Ti2Rh2SbAs (P-4m2)

This crystal was modelled from ZrRhAs (F-43m; itself a constructed crystal) by replacing 50% of the As by P in an ordered pattern, then replacing Zr by Ti, then replacing P by Sb.

How was it computed?
The geometry is from r2SCAN (our DFT code, 500 eV cutoff) under symmetry constraints. Single-point runs followed with RPA@r2SCAN (VASP). Values from the hybrid HSE06 (our DFT code) and PBEsol (our DFT code) follow a separate relaxation.

Computing times, on virtual CPUs of a shared AMD EPYC server
Method | k-points | One run
r2SCAN (our DFT code) | 6×6×5 | 43 s on 1 CPU
PBEsol (our DFT code) | 6×6×5 | 19 s on 1 CPU
MGGAC (VASP) | 6×6×5 | not given
HSE06 (our DFT code) | 4×4×3 | 70 s on 1 CPU
RPA@r2SCAN (VASP) | n/a | not given
One run is the wall time to compute the 6-atom cell from scratch, at fixed geometry with those k-points, plus any analysis of its bands, orbitals and charges, which differs between methods. Semilocal runs correct the energies, forces and stresses of HSE06 (our DFT code) for a coarse k-mesh, and a single run's time leaves them out. The RPA's time for a cell covers about twenty starts of its program, on the primitive cell and several k-meshes, which count as one run.

Spin-orbit coupling is left out of the properties listed below, though the crystal holds Sb. The RPA's numerical error is about 5 meV per atom in a crystal with a clear gap and 15 in one without, or at times three times that, so it doesn't resolve smaller differences. The HSE06 k-mesh is coarse, which can put its gap about 0.05 eV off.

Where are the atoms?
Tetragonal, P-4m2 (No. 115), with a = 4.229 Å, c = 5.995 Å
Sb 1d (0, 0, 1/2)
As 1b (1/2, 1/2, 0)
Ti 1a (0, 0, 0), 1c (1/2, 1/2, 1/2)
Rh 2g (1/2, 0, 0.240)

What is known of its stability?
At 0 K, r2SCAN finds no imaginary vibration at the zone centre.

What does the calculation predict?
Property | r2SCAN | HSE06 | PBEsol | RPA@r2SCAN
Band gap (eV) | 0.94 | 1.51 | 0.75 | n/a
Formation energy (eV/atom) | −0.960 | −1.098 | −0.855 | −0.880
Volume per atom (Å³) | 17.86 | 17.60 | 17.55 | n/a
Bulk modulus (GPa) | n/a | 170 | 164 | n/a
Harmonic-mean hole mass (m_e) | 0.59 | 0.54 | 0.64 | n/a
Shear modulus (GPa) | n/a | 66 | 60 | n/a
Debye temperature from elasticity (K) | n/a | 373 | 356 | n/a

In r2SCAN the gap is direct; the valence edge is mainly Ti d; the conduction edge is mainly Ti d.